Relaxed structures: F-43m InAs(111)A on P63/mmc MoS2(0001)

4 cells of InAs(111)A on 7 of MoS2(0001), with [1-10] along [5-4-10]; the film is strained by −2.4% and −2.4% in the plane and +1.7% along its normal. The learned potential PET-MAD placed the film on the substrate, for up to three pairs of terminations. DFT then relaxed up to 6 Å on each side of the interface, with the rest of the substrate held and the rest of the film rigid, and the same atoms of each slab alone.

The strained slab of F-43m InAs(111)A alone (28 As and 28 In atoms), relaxed in r2SCAN+rVV10:
56
Lattice="-1.5874 8.2483 0 -6.3495 -5.4989 0 0 0 38.4" pbc="T T F"
As -6.653 -0.779 7.737
In -4.095 -0.786 7.663
In -0.645 2.16 7.661
As -7.361 2.628 7.733
In -4.99 3.664 7.662
As -3.67 5.884 7.74
As -3.238 1.696 7.796
In -6.43 -1.065 10.4
In -7.228 3.017 10.396
In -4.032 5.801 10.403
In -3.246 1.68 10.476
As -4.842 -2.922 11.363
As -1.661 -0.168 11.396
As -5.635 1.209 11.395
As -2.451 3.977 11.396
In -4.844 -2.91 14.013
In -1.67 -0.16 14.013
In -5.638 1.215 14.013
In -2.463 3.964 14.013
As -4.05 -0.618 14.954
As -0.875 2.131 14.954
As -4.844 3.506 14.954
As -1.669 6.255 14.954
In -4.051 -0.618 17.585
In -0.876 2.131 17.585
In -4.845 3.506 17.585
In -1.67 6.255 17.585
As -6.431 -1.077 18.527
As -3.256 1.673 18.527
As -7.225 3.048 18.527
As -4.05 5.797 18.527
In -6.432 -1.077 21.158
In -3.257 1.673 21.158
In -7.226 3.047 21.158
In -4.051 5.797 21.158
As -4.844 -2.91 22.1
As -1.669 -0.16 22.1
As -5.638 1.215 22.1
As -2.463 3.964 22.1
In -4.844 -2.91 24.73
In -1.67 -0.16 24.73
In -5.638 1.215 24.73
In -2.463 3.964 24.73
As -4.05 -0.618 25.387
As -0.875 2.13 25.741
As -4.844 3.505 25.743
As -1.669 6.254 25.74
In -4.054 -0.63 27.874
In -0.786 2.013 28.44
In -5 3.468 28.44
In -1.628 6.382 28.438
As -6.331 -1.065 29.214
As -3.297 1.566 29.207
As -4.123 5.863 29.213
As -7.235 3.037 29.676
In -4.048 -0.623 30.752

The interface (28 As, 28 In, 28 Mo and 56 S atoms), relaxed in r2SCAN+rVV10:
140
Lattice="-1.5874 8.2483 0 -6.3495 -5.4989 0 0 0 61.44" pbc="T T F"
S -6.351 -1.832 6.79
S -3.176 -1.832 6.79
S -4.763 0.918 6.79
S -1.589 0.918 6.79
S -6.351 3.667 6.79
S -3.176 3.667 6.79
S -1.589 6.417 6.79
Mo -6.352 -3.666 8.346
Mo -4.764 -0.916 8.346
Mo -1.59 -0.916 8.346
Mo -6.352 1.833 8.346
Mo -3.177 1.833 8.346
Mo -4.764 4.583 8.346
Mo -1.59 4.583 8.346
S -6.352 -1.831 9.901
S -3.177 -1.831 9.901
S -4.764 0.918 9.901
S -1.589 0.918 9.901
S -6.352 3.668 9.901
S -3.177 3.668 9.901
S -1.589 6.417 9.901
S -6.349 -3.666 12.951
S -4.762 -0.916 12.951
S -1.587 -0.916 12.951
S -6.349 1.833 12.951
S -3.175 1.833 12.951
S -4.762 4.582 12.951
S -1.587 4.582 12.951
Mo -6.349 -1.833 14.507
Mo -3.175 -1.833 14.507
Mo -4.762 0.916 14.507
Mo -1.587 0.916 14.507
Mo -6.349 3.666 14.507
Mo -3.175 3.666 14.507
Mo -1.587 6.415 14.507
S -6.349 -3.666 16.062
S -4.762 -0.916 16.062
S -1.587 -0.916 16.062
S -6.349 1.833 16.062
S -3.175 1.833 16.062
S -4.762 4.582 16.062
S -1.587 4.582 16.062
S -6.349 -1.833 19.152
S -3.175 -1.833 19.152
S -4.762 0.916 19.152
S -1.587 0.916 19.152
S -6.349 3.666 19.152
S -3.175 3.666 19.152
S -1.587 6.415 19.152
Mo -6.349 -3.666 20.708
Mo -4.762 -0.916 20.708
Mo -1.587 -0.916 20.708
Mo -6.349 1.833 20.708
Mo -3.175 1.833 20.708
Mo -4.762 4.582 20.708
Mo -1.587 4.582 20.708
S -6.349 -1.833 22.264
S -3.175 -1.833 22.264
S -4.762 0.916 22.264
S -1.587 0.916 22.264
S -6.349 3.666 22.264
S -3.175 3.666 22.264
S -1.587 6.415 22.264
S -6.384 -5.273 25.379
S -4.809 -2.516 25.371
S -6.383 0.221 25.381
S -3.209 0.224 25.381
S -4.796 2.97 25.355
S -1.62 2.972 25.382
S -3.197 5.73 25.369
Mo -6.384 -3.444 26.937
Mo -4.797 -0.689 26.937
Mo -1.619 -0.691 26.931
Mo -6.381 2.06 26.926
Mo -3.215 2.061 26.929
Mo -4.797 4.816 26.897
Mo -1.623 4.806 26.934
S -4.801 3.006 28.439
S -6.38 -5.278 28.494
S -4.79 -2.527 28.484
S -6.383 0.229 28.494
S -3.208 0.23 28.492
S -1.626 2.973 28.495
S -3.216 5.721 28.484
As -4.64 2.045 31.217
In -6.848 1.768 32.845
In -3.948 4.199 32.818
In -3.153 0.461 32.875
As -3.067 6.698 33.522
In -6.229 -2.298 33.863
As -2.315 2.618 34.148
As -6.234 3.998 34.119
As -5.391 0.045 34.217
In -3.078 6.793 36.459
In -2.282 2.672 36.748
In -6.257 4.048 36.731
In -5.465 -0.087 36.791
As -3.874 -1.913 37.63
As -0.699 0.836 37.63
As -4.668 2.211 37.63
As -1.493 4.96 37.63
In -3.875 -1.913 40.261
In -0.7 0.836 40.261
In -4.668 2.211 40.261
In -1.494 4.96 40.261
As -6.255 -2.372 41.203
As -3.08 0.378 41.203
As -7.049 1.752 41.203
As -3.874 4.502 41.203
In -6.256 -2.372 43.834
In -3.081 0.378 43.834
In -7.049 1.752 43.834
In -3.875 4.502 43.834
As -5.461 -0.08 44.776
As -2.286 2.669 44.776
As -6.255 4.044 44.776
As -3.08 6.793 44.776
In -5.462 -0.08 47.407
In -2.287 2.669 47.407
In -6.256 4.044 47.407
In -3.081 6.793 47.407
As -3.874 -1.913 48.348
As -0.699 0.836 48.348
As -4.668 2.211 48.348
As -1.493 4.96 48.348
In -3.895 -1.922 50.979
In -0.705 0.836 50.979
In -4.679 2.203 50.977
In -1.494 4.939 50.979
As -6.263 -2.384 51.895
As -3.076 0.355 51.933
As -7.077 1.736 51.933
As -3.876 4.513 51.933
In -6.262 -2.38 54.52
In -3.365 0.686 54.532
In -6.631 1.821 54.528
In -4.028 4.084 54.529
As -5.494 -0.164 55.743
As -2.216 2.674 55.739
As -6.32 4.088 55.741

The strained slab of F-43m InAs(111)A alone (28 As and 28 In atoms), relaxed in r2SCAN+rVV10:
56
Lattice="-1.5874 8.2483 0 -6.3495 -5.4989 0 0 0 38.4" pbc="T T F"
As -4.739 -3.694 6.847
In -6.07 -2.154 8.715
In -6.991 2.64 8.719
In -4.329 4.94 8.716
In -3.15 0.895 9.389
As -1.472 -1.053 9.586
As -5.674 0.403 9.586
As -2.307 3.327 9.583
As -4.739 -3.691 10.343
In -1.544 -0.954 12.334
In -5.561 0.438 12.334
In -2.347 3.223 12.335
In -4.738 -3.681 12.805
As -3.945 -1.39 13.39
As -0.77 1.36 13.39
As -4.739 2.734 13.39
As -1.564 5.484 13.39
In -3.946 -1.39 16.021
In -0.771 1.36 16.021
In -4.739 2.734 16.021
In -1.565 5.484 16.021
As -6.326 -1.848 16.963
As -3.151 0.902 16.963
As -7.12 2.276 16.963
As -3.945 5.026 16.963
In -6.327 -1.848 19.594
In -3.152 0.902 19.594
In -7.12 2.276 19.594
In -3.946 5.026 19.594
As -4.739 -3.681 20.536
As -1.564 -0.931 20.536
As -5.532 0.443 20.536
As -2.358 3.193 20.536
In -4.739 -3.681 23.167
In -1.565 -0.931 23.167
In -5.533 0.443 23.167
In -2.358 3.193 23.167
As -3.945 -1.39 24.108
As -0.77 1.36 24.108
As -4.739 2.734 24.108
As -1.564 5.484 24.108
In -3.966 -1.399 26.739
In -0.776 1.36 26.739
In -4.75 2.727 26.738
In -1.565 5.463 26.74
As -6.334 -1.86 27.655
As -3.147 0.879 27.693
As -7.149 2.26 27.693
As -3.947 5.036 27.693
In -6.333 -1.856 30.28
In -3.436 1.21 30.293
In -6.702 2.345 30.288
In -4.099 4.608 30.289
As -4.804 -3.636 31.501
As -5.565 0.359 31.503
As -2.287 3.197 31.5
